Relaxed structures: LaGa3

In LaGa3, one Ga atom in 24 (site 3 of 3) was replaced by Al, Zn or Sn. All runs used one cell of 32 atoms, in which the atoms and the lattice relaxed.

Al substituting for Ga (site 3 of 3) in LaGa3 (C2/m), 1 in 24, relaxed in r2SCAN:
32
Lattice="-2.0085 4.2745 7.0232 -2.0085 -4.2745 7.0232 11.5182 0 -0.073" pbc="T T T"
Al 4.471 0 0.296
Ga 8.985 0 1.296
La 0.667 0 2.031
Ga 3.736 0 2.788
Ga 0.007 -2.129 4.216
Ga 5.777 0 4.191
Ga 0.007 2.129 4.216
La 8.847 0 4.915
La 3.084 -2.136 4.955
La 3.084 2.136 4.955
Ga 6.279 -2.141 5.604
Ga 0.52 0 5.643
Ga 6.279 2.141 5.604
Ga -0.752 -2.147 6.716
Ga 5.007 0 6.691
Ga -0.752 2.147 6.716
Ga 8.269 -2.138 7.249
Ga 8.269 2.138 7.249
Ga 2.511 0 7.293
Ga 6.986 0 8.343
Ga 1.225 -2.13 8.377
Ga 1.225 2.13 8.377
La 4.416 -2.131 9.028
La 4.416 2.131 9.028
La -1.341 0 9.05
Ga 7.491 -2.145 9.743
Ga 7.491 2.145 9.743
Ga 1.73 0 9.788
Ga 3.754 0 11.222
La 6.841 0 11.933
Ga -1.467 0 12.6
Ga 2.958 0 13.718

Al substituting for Ga (site 3 of 3) in LaGa3 (C2/m), 1 in 24, relaxed in PBEsol:
32
Lattice="-1.9321 4.2436 6.9434 -1.9321 -4.2436 6.9434 11.356 0 0.0068" pbc="T T T"
Al 4.395 0 0.33
Ga 8.843 0 1.372
La 0.666 0 1.994
Ga 3.676 0 2.82
Ga 0.061 -2.111 4.143
Ga 0.061 2.111 4.143
Ga 5.75 0 4.156
La 3.081 -2.119 4.95
La 8.761 0 4.951
La 3.081 2.119 4.95
Ga 6.254 -2.125 5.568
Ga 0.576 0 5.57
Ga 6.254 2.125 5.568
Ga -0.683 -2.135 6.636
Ga 4.991 0 6.648
Ga -0.683 2.135 6.636
Ga 8.197 -2.123 7.249
Ga 8.197 2.123 7.249
Ga 2.517 0 7.255
Ga 1.238 -2.113 8.343
Ga 6.921 0 8.339
Ga 1.238 2.113 8.343
La -1.266 0 8.935
La 4.412 -2.115 8.953
La 4.412 2.115 8.953
Ga 7.428 -2.13 9.736
Ga 1.747 0 9.743
Ga 7.428 2.13 9.736
Ga 3.802 0 11.111
La 6.83 0 11.888
Ga -1.334 0 12.433
Ga 3.017 0 13.597

Zn substituting for Ga (site 3 of 3) in LaGa3 (C2/m), 1 in 24, relaxed in r2SCAN:
32
Lattice="-2.0002 4.2613 7.0181 -2.0002 -4.2613 7.0181 11.5146 0 -0.0605" pbc="T T T"
Zn 4.482 0 0.28
Ga 8.97 0 1.303
La 0.676 0 2.04
Ga 3.748 0 2.761
Ga 0 -2.138 4.223
Ga 5.766 0 4.193
Ga 0 2.138 4.223
La 8.837 0 4.926
La 3.079 -2.136 4.965
La 3.079 2.136 4.965
Ga 6.282 -2.138 5.615
Ga 0.53 0 5.622
Ga 6.282 2.138 5.615
Ga -0.741 -2.143 6.719
Ga 5.007 0 6.69
Ga -0.741 2.143 6.719
Ga 8.272 -2.131 7.258
Ga 2.503 0 7.292
Ga 8.272 2.131 7.258
Ga 1.253 -2.144 8.355
Ga 6.984 0 8.354
Ga 1.253 2.144 8.355
La 4.435 -2.129 9.025
La -1.32 0 9.045
La 4.435 2.129 9.025
Ga 7.503 -2.143 9.749
Ga 7.503 2.143 9.749
Ga 1.733 0 9.785
Ga 3.76 0 11.218
La 6.85 0 11.938
Ga -1.412 0 12.63
Ga 2.945 0 13.717

Zn substituting for Ga (site 3 of 3) in LaGa3 (C2/m), 1 in 24, relaxed in PBEsol:
32
Lattice="-1.9219 4.234 6.9351 -1.9219 -4.234 6.9351 11.3476 0 0.0212" pbc="T T T"
Zn 4.404 0 0.321
Ga 8.826 0 1.376
La 0.676 0 2.003
Ga 3.693 0 2.79
Ga 0.057 -2.126 4.148
Ga 0.057 2.126 4.148
Ga 5.738 0 4.161
La 3.078 -2.119 4.956
La 8.751 0 4.961
La 3.078 2.119 4.956
Ga 0.587 0 5.542
Ga 6.253 -2.125 5.58
Ga 6.253 2.125 5.58
Ga -0.674 -2.129 6.636
Ga 4.991 0 6.65
Ga -0.674 2.129 6.636
Ga 2.51 0 7.249
Ga 8.196 -2.117 7.256
Ga 8.196 2.117 7.256
Ga 1.271 -2.129 8.307
Ga 1.271 2.129 8.307
Ga 6.918 0 8.35
La 4.429 -2.114 8.949
La -1.245 0 8.925
La 4.429 2.114 8.949
Ga 7.439 -2.131 9.739
Ga 1.751 0 9.734
Ga 7.439 2.131 9.739
Ga 3.806 0 11.105
La 6.841 0 11.888
Ga -1.279 0 12.472
Ga 2.997 0 13.594

Sn substituting for Ga (site 3 of 3) in LaGa3 (C2/m), 1 in 24, relaxed in r2SCAN:
32
Lattice="-2.0278 4.306 7.0403 -2.0278 -4.306 7.0403 11.575 0 -0.0889" pbc="T T T"
Sn 4.547 0 0.229
Ga 9.077 0 1.348
La 0.661 0 2.018
Ga 3.722 0 2.817
Ga 0.013 -2.123 4.224
Ga 5.8 0 4.179
Ga 0.013 2.123 4.224
La 3.117 -2.125 4.923
La 8.896 0 4.905
La 3.117 2.125 4.923
Ga 6.318 -2.134 5.581
Ga 6.318 2.134 5.581
Ga 0.517 0 5.672
Ga -0.785 -2.138 6.732
Ga 5.005 0 6.683
Ga -0.785 2.138 6.732
Ga 8.295 -2.147 7.252
Ga 2.51 0 7.31
Ga 8.295 2.147 7.252
Ga 7.006 0 8.327
Ga 1.136 -2.102 8.49
Ga 1.136 2.102 8.49
La 4.435 -2.143 9.036
La 4.435 2.143 9.036
La -1.401 0 9.091
Ga 7.516 -2.141 9.761
Ga 1.746 0 9.815
Ga 7.516 2.141 9.761
Ga 3.787 0 11.211
La 6.836 0 11.954
Ga -1.631 0 12.597
Ga 3.142 0 13.714

Sn substituting for Ga (site 3 of 3) in LaGa3 (C2/m), 1 in 24, relaxed in PBEsol:
32
Lattice="-1.9501 4.2698 6.9657 -1.9501 -4.2698 6.9657 11.4104 0 -0.0076" pbc="T T T"
Sn 4.473 0 0.276
Ga 8.928 0 1.44
La 0.661 0 1.981
Ga 3.656 0 2.857
Ga 5.77 0 4.145
Ga 0.068 -2.099 4.151
Ga 0.068 2.099 4.151
La 3.11 -2.112 4.928
La 8.808 0 4.945
La 3.11 2.112 4.928
Ga 6.295 -2.115 5.543
Ga 6.295 2.115 5.543
Ga 0.574 0 5.603
Ga 4.989 0 6.645
Ga -0.714 -2.126 6.654
Ga -0.714 2.126 6.654
Ga 8.218 -2.133 7.259
Ga 2.517 0 7.279
Ga 8.218 2.133 7.259
Ga 6.941 0 8.328
Ga 1.149 -2.088 8.46
Ga 1.149 2.088 8.46
La 4.43 -2.124 8.967
La -1.318 0 8.979
La 4.43 2.124 8.967
Ga 7.453 -2.117 9.763
Ga 1.765 0 9.778
Ga 7.453 2.117 9.763
Ga 3.836 0 11.109
La 6.827 0 11.922
Ga -1.484 0 12.433
Ga 3.205 0 13.609
